Relaxed structures from a DFT study of H2 adsorbed on Rh(111) precovered with 9.9 CO per nm²

They can include metastable forms and reference structures, such as a clean host or a free molecule. Learned potentials proposed many of the starting structures, and made any amorphous part.

A slab (C10H2O10Rh64), relaxed in rev-vdW-DF2 with the first 32 atoms held:
86
Lattice="10.7803 0 0 -5.3901 9.336 0 0 0 22.5" pbc="T T F"
Rh 0 1.556 6
Rh 2.695 1.556 6
Rh 5.39 1.556 6
Rh 8.085 1.556 6
Rh -1.347 3.89 6
Rh 1.347 3.89 6
Rh 4.043 3.89 6
Rh 6.738 3.89 6
Rh -2.695 6.224 6
Rh 0 6.224 6
Rh 2.695 6.224 6
Rh 5.39 6.224 6
Rh -4.043 8.558 6
Rh -1.348 8.558 6
Rh 1.348 8.558 6
Rh 4.043 8.558 6
Rh 1.347 0.778 8.2
Rh 4.043 0.778 8.2
Rh 6.738 0.778 8.2
Rh 9.433 0.778 8.2
Rh 0 3.112 8.2
Rh 2.695 3.112 8.2
Rh 5.39 3.112 8.2
Rh 8.085 3.112 8.2
Rh -1.347 5.446 8.2
Rh 1.347 5.446 8.2
Rh 4.043 5.446 8.2
Rh 6.738 5.446 8.2
Rh -2.695 7.78 8.2
Rh 0 7.78 8.2
Rh 2.695 7.78 8.2
Rh 5.39 7.78 8.2
Rh 2.687 0.003 10.355
Rh 5.39 0.003 10.384
Rh 8.074 0.003 10.361
Rh 10.773 0.005 10.381
Rh -1.344 2.329 10.381
Rh 1.342 2.335 10.364
Rh 4.053 2.33 10.367
Rh 6.732 2.331 10.38
Rh -0.011 4.676 10.358
Rh 2.694 4.679 10.366
Rh 5.382 4.674 10.357
Rh 8.078 4.676 10.372
Rh -4.038 6.996 10.371
Rh -1.356 7.003 10.378
Rh 1.351 7.002 10.382
Rh 4.033 7.003 10.379
Rh 0.02 1.567 12.606
Rh 2.689 1.569 12.573
Rh 8.084 1.558 12.64
Rh -1.356 3.879 12.629
Rh 1.357 3.882 12.57
Rh 4.029 3.885 12.581
Rh 6.743 3.884 12.64
Rh -0.001 6.229 12.648
Rh 5.39 6.235 12.637
Rh -4.057 8.552 12.633
Rh -1.347 8.556 12.649
Rh 1.339 8.552 12.642
Rh 4.038 8.556 12.643
Rh 5.356 1.573 12.662
Rh -2.698 6.223 12.657
Rh 2.695 6.19 12.663
C 2.653 0.027 14.023
C -0.002 4.622 14.02
C 5.394 4.674 14.024
C 8.085 0.006 14.07
C 8.108 3.086 14.091
C -0.012 7.784 14.098
C 5.363 7.847 14.097
H -0.251 1.417 14.325
H 0.492 1.856 14.262
C 5.298 1.606 14.515
C 2.687 6.126 14.517
C -2.706 6.228 14.513
O 8.083 0.006 15.25
O 2.638 0.145 15.2
O 0.095 4.546 15.196
O 5.31 4.626 15.202
O 8.11 3.095 15.269
O -0.012 7.783 15.276
O 5.374 7.835 15.274
O 5.281 1.615 15.661
O 2.685 6.103 15.662
O -2.706 6.23 15.659

A slab (C10H2O10Rh64), relaxed in rev-vdW-DF2 with the first 32 atoms held:
86
Lattice="10.7803 0 0 -5.3901 9.336 0 0 0 22.5" pbc="T T F"
Rh 0 1.556 6
Rh 2.695 1.556 6
Rh 5.39 1.556 6
Rh 8.085 1.556 6
Rh -1.347 3.89 6
Rh 1.347 3.89 6
Rh 4.043 3.89 6
Rh 6.738 3.89 6
Rh -2.695 6.224 6
Rh 0 6.224 6
Rh 2.695 6.224 6
Rh 5.39 6.224 6
Rh -4.043 8.558 6
Rh -1.348 8.558 6
Rh 1.348 8.558 6
Rh 4.043 8.558 6
Rh 1.347 0.778 8.2
Rh 4.043 0.778 8.2
Rh 6.738 0.778 8.2
Rh 9.433 0.778 8.2
Rh 0 3.112 8.2
Rh 2.695 3.112 8.2
Rh 5.39 3.112 8.2
Rh 8.085 3.112 8.2
Rh -1.347 5.446 8.2
Rh 1.347 5.446 8.2
Rh 4.043 5.446 8.2
Rh 6.738 5.446 8.2
Rh -2.695 7.78 8.2
Rh 0 7.78 8.2
Rh 2.695 7.78 8.2
Rh 5.39 7.78 8.2
Rh -0.003 0.005 10.382
Rh 2.681 0.006 10.355
Rh 5.39 0 10.372
Rh 8.08 0.003 10.366
Rh -1.348 2.337 10.375
Rh 1.342 2.338 10.377
Rh 4.051 2.329 10.38
Rh 6.738 2.335 10.371
Rh -2.694 4.676 10.38
Rh -0.003 4.67 10.356
Rh 2.689 4.672 10.377
Rh 5.378 4.678 10.355
Rh -4.037 6.999 10.372
Rh -1.354 6.997 10.38
Rh 1.345 7.001 10.375
Rh 4.037 7.003 10.382
Rh 2.697 1.571 12.636
Rh 8.078 1.575 12.586
Rh -1.35 3.893 12.639
Rh 1.346 3.891 12.634
Rh 4.031 3.882 12.636
Rh 6.74 3.886 12.634
Rh -0.003 6.226 12.639
Rh 5.387 6.221 12.581
Rh -4.041 8.563 12.581
Rh -1.343 8.559 12.634
Rh 1.328 8.556 12.586
Rh 4.046 8.557 12.606
Rh -0.02 1.532 12.671
Rh 5.416 1.542 12.672
Rh -2.73 6.245 12.667
Rh 2.707 6.254 12.671
C 2.69 0.008 14.024
C 5.383 4.67 14.025
C 2.7 3.112 14.091
C 8.083 3.121 14.057
C -0.016 4.68 14.07
C -0.007 7.779 14.057
H 4.404 8.354 14.271
H 3.625 8.801 14.253
C -0.029 1.525 14.519
C 5.468 1.512 14.524
C -2.788 6.28 14.519
C 2.711 6.269 14.519
O 8.082 3.041 15.235
O -0.01 4.676 15.25
O 5.384 4.761 15.204
O 0.062 7.82 15.235
O -2.779 9.298 15.204
O 2.695 3.115 15.268
O -0.037 1.503 15.667
O 5.482 1.506 15.671
O -2.804 6.291 15.666
O 2.728 6.29 15.667

A slab (C10H2O10Rh64), relaxed in rev-vdW-DF2 with the first 32 atoms held:
86
Lattice="10.7803 0 0 -5.3901 9.336 0 0 0 22.5" pbc="T T F"
Rh 0 1.556 6
Rh 2.695 1.556 6
Rh 5.39 1.556 6
Rh 8.085 1.556 6
Rh -1.347 3.89 6
Rh 1.347 3.89 6
Rh 4.043 3.89 6
Rh 6.738 3.89 6
Rh -2.695 6.224 6
Rh 0 6.224 6
Rh 2.695 6.224 6
Rh 5.39 6.224 6
Rh -4.043 8.558 6
Rh -1.348 8.558 6
Rh 1.348 8.558 6
Rh 4.043 8.558 6
Rh 1.347 0.778 8.2
Rh 4.043 0.778 8.2
Rh 6.738 0.778 8.2
Rh 9.433 0.778 8.2
Rh 0 3.112 8.2
Rh 2.695 3.112 8.2
Rh 5.39 3.112 8.2
Rh 8.085 3.112 8.2
Rh -1.347 5.446 8.2
Rh 1.347 5.446 8.2
Rh 4.043 5.446 8.2
Rh 6.738 5.446 8.2
Rh -2.695 7.78 8.2
Rh 0 7.78 8.2
Rh 2.695 7.78 8.2
Rh 5.39 7.78 8.2
Rh 5.379 0 10.38
Rh 10.775 0.004 10.375
Rh 1.344 2.338 10.359
Rh 4.037 2.336 10.37
Rh 6.73 2.34 10.381
Rh 9.419 2.34 10.37
Rh 0.003 4.665 10.358
Rh 2.688 4.667 10.356
Rh 5.394 4.663 10.372
Rh 8.076 4.668 10.38
Rh -1.354 7.008 10.382
Rh 1.334 7.012 10.366
Rh 4.038 7.006 10.378
Rh 6.729 7.009 10.365
Rh -2.691 9.335 10.373
Rh 2.699 9.332 10.382
Rh 1.337 3.895 12.488
Rh 8.076 1.55 12.635
Rh 5.387 1.554 12.632
Rh -2.695 6.217 12.641
Rh 5.373 6.215 12.629
Rh -4.048 8.548 12.589
Rh 1.342 8.564 12.636
Rh 4.039 8.559 12.593
Rh 0.009 1.564 12.688
Rh 2.674 1.567 12.68
Rh -1.334 3.896 12.653
Rh 4.021 3.9 12.652
Rh 6.732 3.889 12.661
Rh -0.001 6.203 12.653
Rh 2.683 6.205 12.666
Rh -1.361 8.56 12.661
C 6.681 7.04 14.037
C 6.796 0.735 14.096
C -1.325 2.356 14.089
C 4.007 2.378 14.084
C -1.295 5.419 14.112
C 3.951 5.437 14.115
C 1.349 6.936 14.087
C 1.336 1.11 14.165
H 3.789 8.252 14.317
H 4.347 8.893 14.301
C 6.723 3.91 14.518
C -1.384 8.58 14.517
O 6.678 7.087 15.216
O 6.778 0.746 15.271
O 1.334 0.983 15.33
O 9.411 2.347 15.266
O 4.061 2.365 15.26
O -1.331 5.44 15.286
O 3.998 5.458 15.289
O 1.345 6.982 15.264
O 6.723 3.922 15.663
O -1.391 8.589 15.662

A slab (C10H2O10Rh64), relaxed in rev-vdW-DF2 with the first 32 atoms held:
86
Lattice="10.7803 0 0 -5.3901 9.336 0 0 0 22.5" pbc="T T F"
Rh 0 1.556 6
Rh 2.695 1.556 6
Rh 5.39 1.556 6
Rh 8.085 1.556 6
Rh -1.347 3.89 6
Rh 1.347 3.89 6
Rh 4.043 3.89 6
Rh 6.738 3.89 6
Rh -2.695 6.224 6
Rh 0 6.224 6
Rh 2.695 6.224 6
Rh 5.39 6.224 6
Rh -4.043 8.558 6
Rh -1.348 8.558 6
Rh 1.348 8.558 6
Rh 4.043 8.558 6
Rh 1.347 0.778 8.2
Rh 4.043 0.778 8.2
Rh 6.738 0.778 8.2
Rh 9.433 0.778 8.2
Rh 0 3.112 8.2
Rh 2.695 3.112 8.2
Rh 5.39 3.112 8.2
Rh 8.085 3.112 8.2
Rh -1.347 5.446 8.2
Rh 1.347 5.446 8.2
Rh 4.043 5.446 8.2
Rh 6.738 5.446 8.2
Rh -2.695 7.78 8.2
Rh 0 7.78 8.2
Rh 2.695 7.78 8.2
Rh 5.39 7.78 8.2
Rh 5.378 0.002 10.38
Rh 10.773 0.003 10.376
Rh 1.344 2.34 10.357
Rh 4.038 2.337 10.367
Rh 6.73 2.343 10.38
Rh 9.418 2.342 10.367
Rh 0.002 4.667 10.36
Rh 2.688 4.668 10.357
Rh 5.393 4.665 10.374
Rh 8.076 4.67 10.381
Rh -1.354 7.008 10.381
Rh 1.333 7.011 10.367
Rh 4.037 7.007 10.376
Rh 6.731 7.006 10.367
Rh -2.691 9.335 10.374
Rh 2.698 9.334 10.381
Rh 1.34 3.894 12.487
Rh 5.389 1.557 12.636
Rh 8.075 1.556 12.632
Rh -2.709 6.232 12.61
Rh 5.372 6.223 12.624
Rh -4.051 8.573 12.622
Rh 1.342 8.566 12.632
Rh 4.032 8.563 12.592
Rh 0.008 1.571 12.666
Rh 2.675 1.571 12.658
Rh -1.336 3.902 12.671
Rh 4.019 3.9 12.656
Rh 6.734 3.898 12.663
Rh -0.004 6.207 12.671
Rh 2.685 6.209 12.666
Rh -1.356 8.557 12.663
C 6.682 7.035 14.037
C 6.774 0.756 14.092
C 1.326 0.894 14.117
C -1.301 2.338 14.088
C 3.979 2.372 14.082
C -1.14 5.326 14.147
C 3.94 5.417 14.115
C 1.367 6.958 14.088
H 3.823 8.199 14.313
H 4.266 8.921 14.311
C 6.741 3.913 14.519
C -1.365 8.545 14.519
O 6.706 7.024 15.216
O 1.326 0.829 15.291
O 6.768 0.76 15.268
O 4.022 2.349 15.259
O 9.439 2.307 15.265
O -1.241 5.383 15.313
O 3.993 5.446 15.289
O 1.374 7.009 15.265
O 6.749 3.917 15.665
O -1.364 8.536 15.664

A slab (C10H2O10Rh64), relaxed in rev-vdW-DF2 with the first 32 atoms held:
86
Lattice="10.7803 0 0 -5.3901 9.336 0 0 0 22.5" pbc="T T F"
Rh 0 1.556 6
Rh 2.695 1.556 6
Rh 5.39 1.556 6
Rh 8.085 1.556 6
Rh -1.347 3.89 6
Rh 1.347 3.89 6
Rh 4.043 3.89 6
Rh 6.738 3.89 6
Rh -2.695 6.224 6
Rh 0 6.224 6
Rh 2.695 6.224 6
Rh 5.39 6.224 6
Rh -4.043 8.558 6
Rh -1.348 8.558 6
Rh 1.348 8.558 6
Rh 4.043 8.558 6
Rh 1.347 0.778 8.2
Rh 4.043 0.778 8.2
Rh 6.738 0.778 8.2
Rh 9.433 0.778 8.2
Rh 0 3.112 8.2
Rh 2.695 3.112 8.2
Rh 5.39 3.112 8.2
Rh 8.085 3.112 8.2
Rh -1.347 5.446 8.2
Rh 1.347 5.446 8.2
Rh 4.043 5.446 8.2
Rh 6.738 5.446 8.2
Rh -2.695 7.78 8.2
Rh 0 7.78 8.2
Rh 2.695 7.78 8.2
Rh 5.39 7.78 8.2
Rh 8.073 0.004 10.347
Rh -0.001 0.001 10.372
Rh 2.687 0.01 10.358
Rh 5.383 0.001 10.375
Rh -1.347 2.338 10.372
Rh 1.342 2.336 10.383
Rh 4.049 2.333 10.383
Rh 6.731 2.34 10.373
Rh -2.701 4.677 10.377
Rh -0.004 4.672 10.358
Rh 2.693 4.677 10.383
Rh 5.378 4.672 10.363
Rh -4.037 6.995 10.377
Rh -1.356 7.001 10.38
Rh 1.343 7 10.374
Rh 4.04 7 10.372
Rh -0.038 1.542 12.617
Rh 2.692 1.563 12.633
Rh 8.082 1.555 12.573
Rh -1.349 3.885 12.633
Rh 1.35 3.887 12.638
Rh 4.036 3.887 12.638
Rh 6.742 3.882 12.647
Rh -0.001 6.226 12.644
Rh 5.384 6.232 12.648
Rh -4.053 8.56 12.631
Rh -1.345 8.559 12.642
Rh 1.346 8.557 12.578
Rh 4.033 8.559 12.571
Rh 5.417 1.539 12.672
Rh -2.701 6.224 12.658
Rh 2.688 6.259 12.674
C 2.66 0.021 14.063
C 2.68 3.114 14.091
C 8.123 3.09 14.056
C 0.007 4.63 14.071
C 5.386 4.671 14.069
C -0.04 7.765 14.063
C 5.385 7.838 14.053
H -0.491 1.258 14.273
H 0.237 1.729 14.323
C 5.478 1.506 14.524
C -2.712 6.221 14.513
C 2.69 6.34 14.525
O 2.659 0.022 15.242
O 8.136 2.981 15.23
O 5.387 4.667 15.248
O 0.051 7.82 15.237
O 5.288 7.91 15.227
O 2.677 3.109 15.268
O 0.001 4.63 15.251
O 5.503 1.493 15.67
O -2.714 6.218 15.659
O 2.695 6.365 15.672

A slab (C10H2O10Rh64), relaxed in rev-vdW-DF2 with the first 32 atoms held:
86
Lattice="10.7803 0 0 -5.3901 9.336 0 0 0 22.5" pbc="T T F"
Rh 0 1.556 6
Rh 2.695 1.556 6
Rh 5.39 1.556 6
Rh 8.085 1.556 6
Rh -1.347 3.89 6
Rh 1.347 3.89 6
Rh 4.043 3.89 6
Rh 6.738 3.89 6
Rh -2.695 6.224 6
Rh 0 6.224 6
Rh 2.695 6.224 6
Rh 5.39 6.224 6
Rh -4.043 8.558 6
Rh -1.348 8.558 6
Rh 1.348 8.558 6
Rh 4.043 8.558 6
Rh 1.347 0.778 8.2
Rh 4.043 0.778 8.2
Rh 6.738 0.778 8.2
Rh 9.433 0.778 8.2
Rh 0 3.112 8.2
Rh 2.695 3.112 8.2
Rh 5.39 3.112 8.2
Rh 8.085 3.112 8.2
Rh -1.347 5.446 8.2
Rh 1.347 5.446 8.2
Rh 4.043 5.446 8.2
Rh 6.738 5.446 8.2
Rh -2.695 7.78 8.2
Rh 0 7.78 8.2
Rh 2.695 7.78 8.2
Rh 5.39 7.78 8.2
Rh 2.684 9.335 10.349
Rh -1.349 2.346 10.367
Rh 1.341 2.342 10.361
Rh 4.035 2.343 10.376
Rh 6.726 2.344 10.362
Rh -2.694 4.668 10.384
Rh -0.009 4.67 10.38
Rh 2.699 4.665 10.374
Rh 5.381 4.669 10.381
Rh -4.044 7.005 10.387
Rh -1.36 7.003 10.367
Rh 1.338 7.001 10.362
Rh 4.035 7.004 10.36
Rh -5.38 9.332 10.367
Rh -2.703 9.333 10.382
Rh -0.002 9.332 10.362
Rh 1.365 8.574 12.491
Rh -0.024 1.547 12.585
Rh 2.7 1.55 12.632
Rh 5.39 1.533 12.649
Rh 8.088 1.536 12.585
Rh 1.346 3.896 12.613
Rh 6.735 3.895 12.648
Rh -2.707 6.221 12.639
Rh 5.385 6.225 12.647
Rh 4.015 8.577 12.581
Rh -1.348 3.861 12.657
Rh 4.034 3.892 12.659
Rh -0.001 6.234 12.675
Rh 2.668 6.235 12.667
Rh -4.079 8.574 12.664
Rh -1.336 8.562 12.652
C 6.745 2.233 14.039
C 1.346 2.345 14.004
C 3.976 7.063 14.042
C 4.104 0.738 14.106
C 6.717 5.448 14.095
C 1.327 5.679 14.141
C -1.325 7.04 14.089
C -1.351 3.832 14.513
C 4.016 3.904 14.516
C -4.121 8.611 14.519
O 6.834 2.212 15.216
O 1.271 2.322 15.184
O 4.003 7.164 15.217
O 4.069 0.764 15.281
O 6.718 5.448 15.272
O 1.335 5.581 15.31
O -1.368 7.027 15.265
O -1.35 3.838 15.659
O 4.01 3.91 15.662
O -4.122 8.621 15.665
H 9.07 0.614 16.262
H 9.721 0.954 16.425

A slab (C10H2O10Rh64), relaxed in rev-vdW-DF2 with the first 32 atoms held:
86
Lattice="10.7803 0 0 -5.3901 9.336 0 0 0 25" pbc="T T F"
Rh 0 1.556 6
Rh 2.695 1.556 6
Rh 5.39 1.556 6
Rh 8.085 1.556 6
Rh -1.347 3.89 6
Rh 1.347 3.89 6
Rh 4.043 3.89 6
Rh 6.738 3.89 6
Rh -2.695 6.224 6
Rh 0 6.224 6
Rh 2.695 6.224 6
Rh 5.39 6.224 6
Rh -4.043 8.558 6
Rh -1.348 8.558 6
Rh 1.348 8.558 6
Rh 4.043 8.558 6
Rh 1.347 0.778 8.2
Rh 4.043 0.778 8.2
Rh 6.738 0.778 8.2
Rh 9.433 0.778 8.2
Rh 0 3.112 8.2
Rh 2.695 3.112 8.2
Rh 5.39 3.112 8.2
Rh 8.085 3.112 8.2
Rh -1.347 5.446 8.2
Rh 1.347 5.446 8.2
Rh 4.043 5.446 8.2
Rh 6.738 5.446 8.2
Rh -2.695 7.78 8.2
Rh 0 7.78 8.2
Rh 2.695 7.78 8.2
Rh 5.39 7.78 8.2
Rh 10.769 0 10.35
Rh 1.346 2.347 10.367
Rh 4.036 2.341 10.359
Rh 6.729 2.344 10.377
Rh 9.42 2.344 10.361
Rh 0.001 4.668 10.385
Rh 2.686 4.67 10.382
Rh 5.394 4.664 10.375
Rh 8.076 4.669 10.383
Rh -1.35 7.007 10.388
Rh 1.334 7.003 10.365
Rh 4.033 7.002 10.363
Rh 6.731 7.003 10.358
Rh -2.684 9.334 10.368
Rh -0.009 9.334 10.384
Rh 2.692 9.333 10.364
Rh 4.06 8.573 12.491
Rh 0.004 1.537 12.586
Rh 2.672 1.551 12.583
Rh 5.394 1.554 12.633
Rh -1.351 3.895 12.649
Rh 4.041 3.906 12.63
Rh -2.701 6.227 12.649
Rh -0.013 6.222 12.641
Rh -4.071 8.578 12.582
Rh 8.085 1.534 12.651
Rh 1.343 3.862 12.663
Rh 6.733 3.893 12.662
Rh 2.693 6.238 12.666
Rh 5.365 6.237 12.657
Rh -1.384 8.576 12.669
Rh 1.36 8.562 12.655
C 9.444 2.221 14.042
C 4.043 2.342 14.013
C 6.648 7.071 14.043
C 6.796 0.736 14.109
C -1.363 5.45 14.095
C 4.016 5.563 14.121
C 1.384 7.034 14.091
C 1.335 3.802 14.518
C 6.724 3.9 14.519
C -1.436 8.611 14.523
O -1.244 2.2 15.218
O 3.964 2.301 15.192
O -4.106 7.171 15.218
O 6.757 0.764 15.283
O -1.363 5.45 15.272
O 4.026 5.503 15.294
O 1.34 7.016 15.267
O 1.333 3.782 15.663
O 6.726 3.9 15.665
O -1.441 8.621 15.669
H 3.265 8.412 17.127
H 3.991 8.592 17.203

A slab (C10H2O10Rh64), relaxed in rev-vdW-DF2 with the first 32 atoms held:
86
Lattice="10.7803 0 0 -5.3901 9.336 0 0 0 25" pbc="T T F"
Rh 0 1.556 6
Rh 2.695 1.556 6
Rh 5.39 1.556 6
Rh 8.085 1.556 6
Rh -1.347 3.89 6
Rh 1.347 3.89 6
Rh 4.043 3.89 6
Rh 6.738 3.89 6
Rh -2.695 6.224 6
Rh 0 6.224 6
Rh 2.695 6.224 6
Rh 5.39 6.224 6
Rh -4.043 8.558 6
Rh -1.348 8.558 6
Rh 1.348 8.558 6
Rh 4.043 8.558 6
Rh 1.347 0.778 8.2
Rh 4.043 0.778 8.2
Rh 6.738 0.778 8.2
Rh 9.433 0.778 8.2
Rh 0 3.112 8.2
Rh 2.695 3.112 8.2
Rh 5.39 3.112 8.2
Rh 8.085 3.112 8.2
Rh -1.347 5.446 8.2
Rh 1.347 5.446 8.2
Rh 4.043 5.446 8.2
Rh 6.738 5.446 8.2
Rh -2.695 7.78 8.2
Rh 0 7.78 8.2
Rh 2.695 7.78 8.2
Rh 5.39 7.78 8.2
Rh 6.728 7.006 10.344
Rh 2.695 0.005 10.363
Rh 10.774 0.005 10.363
Rh 1.343 2.346 10.372
Rh 4.037 2.337 10.355
Rh 6.732 2.343 10.38
Rh 9.42 2.338 10.357
Rh 0.006 4.668 10.383
Rh 2.685 4.671 10.38
Rh 5.387 4.668 10.371
Rh 8.08 4.67 10.372
Rh -1.345 7.003 10.377
Rh 1.339 7.011 10.356
Rh 4.031 7.004 10.378
Rh -0.009 9.331 10.391
Rh 2.699 9.331 10.39
Rh -4.05 8.561 12.515
Rh 0.005 1.547 12.577
Rh 8.074 1.549 12.636
Rh 2.683 1.556 12.583
Rh 5.393 1.551 12.638
Rh -1.355 3.901 12.64
Rh 4.041 3.9 12.638
Rh -2.706 6.23 12.578
Rh -0.009 6.23 12.641
Rh 2.691 6.23 12.639
Rh 5.386 6.222 12.587
Rh 1.344 8.564 12.638
Rh 1.344 3.857 12.669
Rh 6.731 3.927 12.678
Rh -1.419 8.563 12.686
Rh 4.103 8.556 12.686
C 4.047 2.329 14.028
C 9.421 2.338 14.021
C 6.727 0.761 14.091
C -1.339 5.456 14.054
C 4.015 5.464 14.058
C 1.334 7.019 14.071
C 1.339 3.807 14.521
C 6.725 3.985 14.529
C -1.696 8.56 14.516
C 4.35 8.566 14.52
O -1.27 2.279 15.198
O 3.962 2.28 15.206
O -1.433 5.507 15.229
O 4.095 5.508 15.234
O 1.339 7.017 15.25
O 6.728 0.769 15.268
O 1.339 3.796 15.668
O 6.725 3.993 15.676
O -1.847 8.562 15.655
O 4.491 8.57 15.66
H 6.586 7.091 17.394
H 6.789 6.424 17.672
